Relaxed structures: ScZn3AlO6

Biaxial strain was applied to ScZn3AlO6 in the (11-20) plane. Positive strain is tensile. Indices refer to the conventional cell of the ordered crystal (R3m). The atoms and the rest of the lattice relaxed, so that the only stress is the imposed one.

ScZn3AlO6 (R3m), relaxed in HSE06 (VASP):
{"group": "R3m", "cell": {"a": 3.23, "c": 41.23}, "sites": [["Al", "3a", 0, 0, 0.6045], ["O", "3a", 0, 0, 0.0474], ["O", "3a", 0, 0, 0.4307], ["O", "3a", 0, 0, 0.5588], ["O", "3a", 0, 0, 0.6501], ["O", "3a", 0, 0, 0.828], ["O", "3a", 0, 0, 0.9378], ["Sc", "3a", 0, 0, 0.7391], ["Zn", "3a", 0, 0, 0.4786], ["Zn", "3a", 0, 0, 0.876], ["Zn", "3a", 0, 0, 0.9996]]}

ScZn3AlO6 (R3m), -0.75% biaxial strain in the (11-20) plane, relaxed in HSE06 (VASP):
{"group": "Cm", "cell": {"a": 5.552, "b": 3.253, "c": 13.765, "beta": 97.73}, "sites": [["Al", "2a", 0.3957, 0, 0.1866], ["O", "2a", 0.0607, 0, 0.1868], ["O", "2a", 0.0701, 0.5, 0.7078], ["O", "2a", 0.17, 0, 0.5164], ["O", "2a", 0.352, 0, 0.0494], ["O", "2a", 0.4432, 0, 0.3241], ["O", "2a", 0.452, 0.5, 0.8577], ["Sc", "2a", 0.261, 0, 0.7826], ["Zn", "2a", 0, 0, 0.0013], ["Zn", "2a", 0.0217, 0.5, 0.5639], ["Zn", "2a", 0.1231, 0, 0.3719]]}

ScZn3AlO6 (R3m), -0.75% biaxial strain in the (11-20) plane, relaxed in PBEsol (Quantum ESPRESSO):
{"group": "Cm", "cell": {"a": 5.524, "b": 3.238, "c": 13.736, "beta": 97.7}, "sites": [["Al", "2a", 0.3958, 0, 0.1865], ["O", "2a", 0.0605, 0, 0.1866], ["O", "2a", 0.0702, 0.5, 0.7077], ["O", "2a", 0.1701, 0, 0.5173], ["O", "2a", 0.3517, 0, 0.0481], ["O", "2a", 0.4437, 0, 0.3252], ["O", "2a", 0.4517, 0.5, 0.857], ["Sc", "2a", 0.2609, 0, 0.7822], ["Zn", "2a", 0.0219, 0.5, 0.5647], ["Zn", "2a", 0.1237, 0, 0.3735], ["Zn", "2a", 0.4994, 0.5, 0.9996]]}

ScZn3AlO6 (R3m), -0.75% biaxial strain in the (11-20) plane, relaxed in r2SCAN (VASP):
{"group": "Cm", "cell": {"a": 5.539, "b": 3.247, "c": 13.759, "beta": 97.71}, "sites": [["Al", "2a", 0.396, 0, 0.1869], ["O", "2a", 0.0609, 0, 0.187], ["O", "2a", 0.0698, 0.5, 0.7067], ["O", "2a", 0.1693, 0, 0.5164], ["O", "2a", 0.3524, 0, 0.0494], ["O", "2a", 0.4436, 0, 0.3246], ["O", "2a", 0.4521, 0.5, 0.8582], ["Sc", "2a", 0.2609, 0, 0.7823], ["Zn", "2a", 0.0003, 0, 0.0011], ["Zn", "2a", 0.0208, 0.5, 0.5634], ["Zn", "2a", 0.1234, 0, 0.3724]]}

ScZn3AlO6 (R3m), -1.5% biaxial strain in the (11-20) plane, relaxed in HSE06 (VASP):
{"group": "Cm", "cell": {"a": 5.51, "b": 3.278, "c": 13.661, "beta": 97.73}, "sites": [["Al", "2a", 0.3959, 0, 0.1867], ["O", "2a", 0.0591, 0, 0.1869], ["O", "2a", 0.071, 0.5, 0.7077], ["O", "2a", 0.1676, 0, 0.5167], ["O", "2a", 0.3544, 0, 0.0492], ["O", "2a", 0.4454, 0, 0.3246], ["O", "2a", 0.4513, 0.5, 0.8576], ["Sc", "2a", 0.2611, 0, 0.7825], ["Zn", "2a", 0.0217, 0.5, 0.5634], ["Zn", "2a", 0.1222, 0, 0.3717], ["Zn", "2a", 0.4997, 0.5, 0.0015]]}

ScZn3AlO6 (R3m), -1.5% biaxial strain in the (11-20) plane, relaxed in PBEsol (Quantum ESPRESSO):
{"group": "Cm", "cell": {"a": 5.482, "b": 3.264, "c": 13.632, "beta": 97.7}, "sites": [["Al", "2a", 0.3961, 0, 0.1866], ["O", "2a", 0.0587, 0, 0.1868], ["O", "2a", 0.0712, 0.5, 0.7077], ["O", "2a", 0.1676, 0, 0.5176], ["O", "2a", 0.3542, 0, 0.0479], ["O", "2a", 0.4461, 0, 0.3257], ["O", "2a", 0.4508, 0.5, 0.8568], ["Sc", "2a", 0.2609, 0, 0.7821], ["Zn", "2a", 0.0219, 0.5, 0.5642], ["Zn", "2a", 0.1228, 0, 0.3733], ["Zn", "2a", 0.4991, 0.5, 0.9998]]}

ScZn3AlO6 (R3m), -1.5% biaxial strain in the (11-20) plane, relaxed in r2SCAN (VASP):
{"group": "Cm", "cell": {"a": 5.497, "b": 3.272, "c": 13.655, "beta": 97.71}, "sites": [["Al", "2a", 0.3958, 0, 0.1869], ["O", "2a", 0.0587, 0, 0.1872], ["O", "2a", 0.0718, 0.5, 0.7067], ["O", "2a", 0.1673, 0, 0.5166], ["O", "2a", 0.3541, 0, 0.0492], ["O", "2a", 0.4454, 0, 0.325], ["O", "2a", 0.4522, 0.5, 0.8581], ["Sc", "2a", 0.2619, 0, 0.7822], ["Zn", "2a", 0.0214, 0.5, 0.5629], ["Zn", "2a", 0.122, 0, 0.3722], ["Zn", "2a", 0.4989, 0.5, 0.0015]]}

ScZn3AlO6 (R3m), -2.25% biaxial strain in the (11-20) plane, relaxed in HSE06 (VASP):
{"group": "Cm", "cell": {"a": 5.468, "b": 3.304, "c": 13.557, "beta": 97.73}, "sites": [["Al", "2a", 0.3963, 0, 0.1868], ["O", "2a", 0.0574, 0, 0.1871], ["O", "2a", 0.0718, 0.5, 0.7077], ["O", "2a", 0.1652, 0, 0.5169], ["O", "2a", 0.357, 0, 0.0489], ["O", "2a", 0.4479, 0, 0.3251], ["O", "2a", 0.4503, 0.5, 0.8575], ["Sc", "2a", 0.2609, 0, 0.7823], ["Zn", "2a", 0.0219, 0.5, 0.5629], ["Zn", "2a", 0.1214, 0, 0.3715], ["Zn", "2a", 0.4995, 0.5, 0.0017]]}

ScZn3AlO6 (R3m), -2.25% biaxial strain in the (11-20) plane, relaxed in PBEsol (Quantum ESPRESSO):
{"group": "Cm", "cell": {"a": 5.44, "b": 3.292, "c": 13.528, "beta": 97.7}, "sites": [["Al", "2a", 0.3965, 0, 0.1867], ["O", "2a", 0.0569, 0, 0.187], ["O", "2a", 0.0724, 0.5, 0.7076], ["O", "2a", 0.1646, 0, 0.5179], ["O", "2a", 0.357, 0, 0.0476], ["O", "2a", 0.4487, 0, 0.3262], ["O", "2a", 0.4499, 0.5, 0.8567], ["Sc", "2a", 0.261, 0, 0.7819], ["Zn", "2a", 0.0217, 0.5, 0.5636], ["Zn", "2a", 0.1219, 0, 0.373], ["Zn", "2a", 0.4989, 0.5, 0.0001]]}

ScZn3AlO6 (R3m), -2.25% biaxial strain in the (11-20) plane, relaxed in r2SCAN (VASP):
{"group": "Cm", "cell": {"a": 5.455, "b": 3.299, "c": 13.551, "beta": 97.71}, "sites": [["Al", "2a", 0.3962, 0, 0.1869], ["O", "2a", 0.057, 0, 0.1873], ["O", "2a", 0.0723, 0.5, 0.7068], ["O", "2a", 0.1653, 0, 0.5171], ["O", "2a", 0.3567, 0, 0.0489], ["O", "2a", 0.4482, 0, 0.3255], ["O", "2a", 0.4504, 0.5, 0.858], ["Sc", "2a", 0.2612, 0, 0.7821], ["Zn", "2a", 0.0223, 0.5, 0.5625], ["Zn", "2a", 0.1214, 0, 0.372], ["Zn", "2a", 0.4986, 0.5, 0.0014]]}

ScZn3AlO6 (R3m), -2.25% biaxial strain in the (11-20) plane, other dimensions held, relaxed in HSE06 (VASP):
{"group": "Cm", "cell": {"a": 5.468, "b": 3.23, "c": 13.557, "beta": 97.73}, "sites": [["Al", "2a", 0.3959, 0, 0.1868], ["O", "2a", 0.0597, 0, 0.187], ["O", "2a", 0.0707, 0.5, 0.7073], ["O", "2a", 0.1689, 0, 0.5168], ["O", "2a", 0.3531, 0, 0.049], ["O", "2a", 0.4446, 0, 0.3249], ["O", "2a", 0.4514, 0.5, 0.8577], ["Sc", "2a", 0.2609, 0, 0.7823], ["Zn", "2a", 0.0219, 0.5, 0.5634], ["Zn", "2a", 0.1227, 0, 0.3723], ["Zn", "2a", 0.4995, 0.5, 0.001]]}

ScZn3AlO6 (R3m), -2.25% biaxial strain in the (11-20) plane, other dimensions held, relaxed in PBEsol (Quantum ESPRESSO):
{"group": "Cm", "cell": {"a": 5.44, "b": 3.213, "c": 13.528, "beta": 97.7}, "sites": [["Al", "2a", 0.3961, 0, 0.1867], ["O", "2a", 0.0596, 0, 0.1869], ["O", "2a", 0.0709, 0.5, 0.7072], ["O", "2a", 0.1687, 0, 0.5177], ["O", "2a", 0.3529, 0, 0.0478], ["O", "2a", 0.4451, 0, 0.3259], ["O", "2a", 0.4511, 0.5, 0.857], ["Sc", "2a", 0.2609, 0, 0.7819], ["Zn", "2a", 0.0217, 0.5, 0.5642], ["Zn", "2a", 0.1234, 0, 0.3738], ["Zn", "2a", 0.4991, 0.5, 0.9995]]}

ScZn3AlO6 (R3m), -2.25% biaxial strain in the (11-20) plane, other dimensions held, relaxed in r2SCAN (VASP):
{"group": "Cm", "cell": {"a": 5.455, "b": 3.222, "c": 13.551, "beta": 97.71}, "sites": [["Al", "2a", 0.3949, 0, 0.1869], ["O", "2a", 0.0586, 0, 0.1872], ["O", "2a", 0.0721, 0.5, 0.7064], ["O", "2a", 0.1703, 0, 0.5169], ["O", "2a", 0.3517, 0, 0.049], ["O", "2a", 0.4438, 0, 0.3252], ["O", "2a", 0.4529, 0.5, 0.8582], ["Sc", "2a", 0.2625, 0, 0.7821], ["Zn", "2a", 0.0232, 0.5, 0.5632], ["Zn", "2a", 0.1219, 0, 0.3729], ["Zn", "2a", 0.4976, 0.5, 0.0008]]}
